Relaxed structures: P63/mmc InSe(0001) on P-1 Fe3Al2Si3(001)

6 cells of InSe(0001) on 3 of Fe3Al2Si3(001), with [1-100] along [110]; the film is strained by +1.8% and −2.0% in the plane and +0.1% along its normal. The learned potential PET-MAD placed the film on the substrate, for up to three pairs of terminations. DFT then relaxed up to 6 Å on each side of the interface, with the rest of the substrate held and the rest of the film rigid, and the same atoms of each slab alone.

The interface (48 Al, 72 Fe, 36 In, 36 Se and 72 Si atoms), relaxed in r2SCAN+rVV10:
264
Lattice="3.4 6.1499 0 -10.2671 6.1499 0 0 0 64.8" pbc="T T F"
Al -3.953 2.809 6.679
Al 0.603 2.809 6.679
Al -5.109 8.959 6.679
Fe -1.68 2.778 7.166
Fe -7.392 8.928 7.166
Fe -2.836 8.928 7.166
Si -5.205 4.795 7.498
Si -0.65 4.795 7.498
Si -6.361 10.945 7.498
Fe -7.4 4.819 8.238
Fe -2.844 4.819 8.238
Fe 1.711 4.819 8.238
Al -0.765 1.001 8.368
Al -6.476 7.151 8.368
Al -1.92 7.151 8.368
Si -2.93 2.632 9.034
Si -8.642 8.781 9.034
Si -4.086 8.781 9.034
Fe -5.227 3.541 9.519
Fe -0.671 3.541 9.519
Fe -6.382 9.691 9.519
Si -8.634 5.757 9.775
Si -4.078 5.757 9.775
Si 0.477 5.757 9.775
Si -6.356 5.315 10.277
Si -1.801 5.315 10.277
Si 2.755 5.315 10.277
Fe 0.541 1.337 10.635
Fe -5.171 7.487 10.635
Fe -0.615 7.487 10.635
Si -1.701 2.232 11.116
Si -7.412 8.382 11.116
Si -2.857 8.382 11.116
Al -4.053 3.814 11.588
Al 0.503 3.814 11.588
Al -5.209 9.964 11.588
Fe -7.559 6.224 11.864
Fe -3.003 6.224 11.864
Fe 1.553 6.224 11.864
Si -9.773 6.428 12.676
Si -5.217 6.428 12.676
Si -0.662 6.428 12.676
Fe -2.853 2.206 13.058
Al -6.538 4.413 13.109
Al -1.982 4.413 13.109
Fe -8.565 8.356 13.058
Fe -4.009 8.356 13.058
Al -7.694 10.563 13.109
Al -0.571 2.453 13.78
Fe -4.256 4.66 13.831
Fe 0.299 4.66 13.831
Al -6.283 8.603 13.78
Al -1.727 8.603 13.78
Fe -5.412 10.81 13.831
Si -7.603 6.588 14.213
Si -3.048 6.588 14.213
Si 1.508 6.588 14.213
Fe -9.823 6.785 15.024
Fe -5.267 6.785 15.024
Fe -0.712 6.785 15.024
Al -3.044 3.068 15.295
Al 1.511 3.068 15.295
Al -4.2 9.218 15.295
Si -5.385 4.636 15.809
Si -0.83 4.636 15.809
Si -6.541 10.786 15.809
Fe -7.649 5.513 16.26
Fe -3.093 5.513 16.26
Fe 1.463 5.513 16.26
Si -0.777 1.515 16.624
Si -6.488 7.665 16.624
Si -1.932 7.665 16.624
Si -8.763 7.282 17.062
Si -4.207 7.282 17.062
Si 0.348 7.282 17.062
Fe -1.891 3.284 17.427
Fe -7.602 9.433 17.427
Fe -3.047 9.433 17.427
Si -4.154 4.161 17.878
Si 0.401 4.161 17.878
Si -5.31 10.311 17.878
Al -6.495 5.729 18.391
Al -1.939 5.729 18.391
Al 2.616 5.729 18.391
Fe 0.283 2.012 18.662
Fe -5.428 8.162 18.662
Fe -0.872 8.162 18.662
Si -1.936 2.209 19.474
Si -7.647 8.359 19.474
Si -3.092 8.359 19.474
Fe -5.283 4.137 19.855
Fe -0.728 4.137 19.855
Al -8.968 6.343 19.906
Al -4.412 6.343 19.906
Al 0.143 6.343 19.906
Fe -6.439 10.287 19.855
Al -3.001 4.384 20.578
Al 1.554 4.384 20.578
Fe -6.686 6.59 20.629
Fe -2.131 6.59 20.629
Fe 2.425 6.59 20.629
Al -4.157 10.534 20.578
Si 0.234 2.368 21.01
Si -5.478 8.518 21.01
Si -0.922 8.518 21.01
Fe -1.986 2.566 21.822
Fe -7.697 8.716 21.822
Fe -3.142 8.716 21.822
Al -5.474 4.999 22.092
Al -0.919 4.999 22.092
Al -6.63 11.149 22.092
Si -7.815 6.566 22.606
Si -3.26 6.566 22.606
Si 1.296 6.566 22.606
Fe 0.188 1.294 23.057
Fe -5.523 7.444 23.057
Fe -0.967 7.444 23.057
Si -3.207 3.446 23.421
Si 1.349 3.446 23.421
Si -4.362 9.596 23.421
Si -0.926 3.062 23.86
Si -6.637 9.212 23.86
Si -2.082 9.212 23.86
Fe -4.321 5.214 24.224
Fe 0.235 5.214 24.224
Fe -5.477 11.364 24.224
Si -6.584 6.092 24.675
Si -2.029 6.092 24.675
Si 2.527 6.092 24.675
Al -8.925 7.659 25.189
Al -4.37 7.659 25.189
Al 0.186 7.659 25.189
Fe -2.147 3.942 25.459
Fe -7.858 10.092 25.459
Fe -3.302 10.092 25.459
Si -4.366 4.14 26.271
Si 0.189 4.14 26.271
Si -5.522 10.29 26.271
Al -1.131 2.124 26.703
Fe -7.713 6.067 26.652
Fe -3.158 6.067 26.652
Fe 1.398 6.067 26.652
Al -6.843 8.274 26.703
Al -2.287 8.274 26.703
Fe -3.405 2.371 27.426
Fe 1.151 2.371 27.426
Al -9.987 6.314 27.375
Al -5.431 6.314 27.375
Al -0.876 6.314 27.375
Fe -4.561 8.521 27.426
Si -6.752 4.299 27.807
Si -2.196 4.299 27.807
Si 2.359 4.299 27.807
Fe -4.409 4.502 28.619
Fe 0.145 4.503 28.618
Fe -5.568 10.646 28.618
Al -7.909 6.914 28.889
Al -3.355 6.904 28.898
Al 1.199 6.92 28.899
Si 0.008 2.356 29.388
Si -5.694 8.491 29.388
Si -1.151 8.502 29.372
Fe -7.959 9.369 29.849
Fe -2.233 3.223 29.854
Fe -3.393 9.362 29.857
Si -5.616 5.372 30.231
Si -1.075 5.369 30.225
Si -6.781 11.532 30.216
Si -3.342 4.949 30.707
Si -7.892 4.966 30.677
Si 1.208 4.961 30.681
Fe -1.015 1.013 31.005
Fe -6.742 7.154 30.971
Fe -2.162 7.168 30.982
Si 0.02 8.071 31.436
Si -9.071 8.03 31.459
Si -4.478 8.045 31.463
Al -6.759 9.638 32.038
Al -1.009 3.492 32.134
Al -5.629 3.505 32.165
Fe -9.1 5.876 32.248
Fe -0.001 5.889 32.249
Fe -4.551 5.904 32.253
Si 2.361 5.822 32.923
Si -6.747 5.864 32.94
Si -2.21 5.909 32.944
Fe -5.799 7.955 33.346
Fe -1.219 7.948 33.41
Fe -0.079 1.69 33.486
Al -2.346 1.624 33.687
Al -8.083 7.729 33.774
Al -3.555 7.657 33.983
Se -6.495 8.581 35.469
Se -3.819 2.762 35.577
Se -0.007 1.354 35.84
Se -0.005 5.051 35.759
Se -7.126 4.765 35.985
Se -3.505 6.803 36.377
In 1.577 3.408 37.144
In -2.19 4.6 37.134
In 0.999 7.11 37.142
In -6.222 11.197 37.089
In -6.003 6.745 37.307
In -2.457 9.046 37.34
In 1.137 2.861 39.926
In -5.697 11.123 39.894
In -2.283 4.905 39.986
In 1.125 6.988 39.989
In -5.755 7.004 40.052
In -2.299 9.058 40.08
Se 0.029 0.837 41.259
Se -3.394 2.887 41.259
Se -6.816 4.937 41.259
Se 0.017 4.937 41.259
Se -3.405 6.987 41.259
Se -6.827 9.037 41.259
Se 1.119 2.889 44.389
Se -2.303 4.939 44.389
Se -5.726 6.989 44.389
Se 1.108 6.989 44.389
Se -2.314 9.039 44.389
Se -5.737 11.089 44.389
In 0.019 0.837 45.656
In -3.403 2.887 45.656
In -6.825 4.937 45.656
In 0.008 4.937 45.656
In -3.414 6.987 45.656
In -6.837 9.037 45.656
In 0.019 0.846 48.449
In -3.403 2.896 48.449
In -6.826 4.946 48.449
In 0.008 4.946 48.449
In -3.415 6.996 48.449
In -6.837 9.046 48.449
Se 1.12 2.898 49.72
Se -2.302 4.948 49.72
Se -5.724 6.998 49.72
Se 1.109 6.998 49.72
Se -2.313 9.048 49.72
Se -5.735 11.098 49.72
Se 0.032 0.846 52.855
Se -3.391 2.896 52.855
Se -6.813 4.946 52.855
Se 0.02 4.946 52.855
Se -3.402 6.996 52.855
Se -6.824 9.046 52.855
In 1.132 2.898 54.124
In -2.291 4.948 54.124
In -5.713 6.998 54.124
In 1.12 6.998 54.124
In -2.302 9.048 54.124
In -5.724 11.098 54.124
In 1.136 2.897 56.919
In -2.287 4.947 56.919
In -5.709 6.997 56.919
In 1.124 6.997 56.919
In -2.298 9.046 56.919
In -5.72 11.096 56.919
Se 0.036 0.844 58.189
Se -3.387 2.894 58.189
Se -6.809 4.944 58.189
Se 0.024 4.944 58.189
Se -3.398 6.994 58.189
Se -6.82 9.044 58.189

The strained slab of P63/mmc InSe(0001) alone (36 In and 36 Se atoms), relaxed in r2SCAN+rVV10:
72
Lattice="3.4 6.1499 0 -10.2671 6.1499 0 0 0 35.84" pbc="T T F"
Se 0.067 0.775 6.789
Se -3.355 2.826 6.79
Se -6.776 4.879 6.79
Se 0.057 4.876 6.789
Se -3.365 6.926 6.79
Se -6.788 8.977 6.79
In 1.167 2.828 8.06
In -2.254 4.878 8.06
In -5.676 6.93 8.061
In 1.157 6.927 8.06
In -2.266 8.978 8.06
In -5.688 11.027 8.061
In 1.164 2.831 10.854
In -2.258 4.881 10.854
In -5.681 6.932 10.854
In 1.153 6.931 10.854
In -2.269 8.981 10.854
In -5.692 11.031 10.854
Se 0.065 0.779 12.122
Se -3.357 2.829 12.122
Se -6.78 4.879 12.122
Se 0.054 4.879 12.122
Se -3.369 6.929 12.122
Se -6.791 8.979 12.122
Se 1.155 2.832 15.251
Se -2.267 4.881 15.251
Se -5.689 6.931 15.251
Se 1.144 6.931 15.251
Se -2.278 8.981 15.251
Se -5.7 11.031 15.251
In 0.056 0.779 16.518
In -3.367 2.829 16.518
In -6.789 4.879 16.518
In 0.044 4.879 16.518
In -3.378 6.929 16.518
In -6.8 8.979 16.518
In 0.055 0.788 19.312
In -3.367 2.838 19.312
In -6.789 4.888 19.312
In 0.044 4.888 19.312
In -3.378 6.938 19.312
In -6.801 8.988 19.312
Se 1.157 2.84 20.582
Se -2.265 4.89 20.582
Se -5.688 6.94 20.582
Se 1.146 6.94 20.582
Se -2.277 8.99 20.582
Se -5.699 11.04 20.582
Se 0.068 0.788 23.717
Se -3.354 2.838 23.717
Se -6.777 4.888 23.717
Se 0.057 4.888 23.717
Se -3.366 6.938 23.717
Se -6.788 8.988 23.717
In 1.168 2.841 24.986
In -2.254 4.891 24.986
In -5.677 6.941 24.986
In 1.157 6.941 24.986
In -2.266 8.991 24.986
In -5.688 11.04 24.986
In 1.172 2.839 27.782
In -2.25 4.889 27.782
In -5.673 6.939 27.782
In 1.161 6.939 27.782
In -2.262 8.989 27.782
In -5.684 11.039 27.782
Se 0.072 0.786 29.051
Se -3.35 2.836 29.051
Se -6.773 4.886 29.051
Se 0.061 4.886 29.051
Se -3.362 6.936 29.051
Se -6.784 8.986 29.051
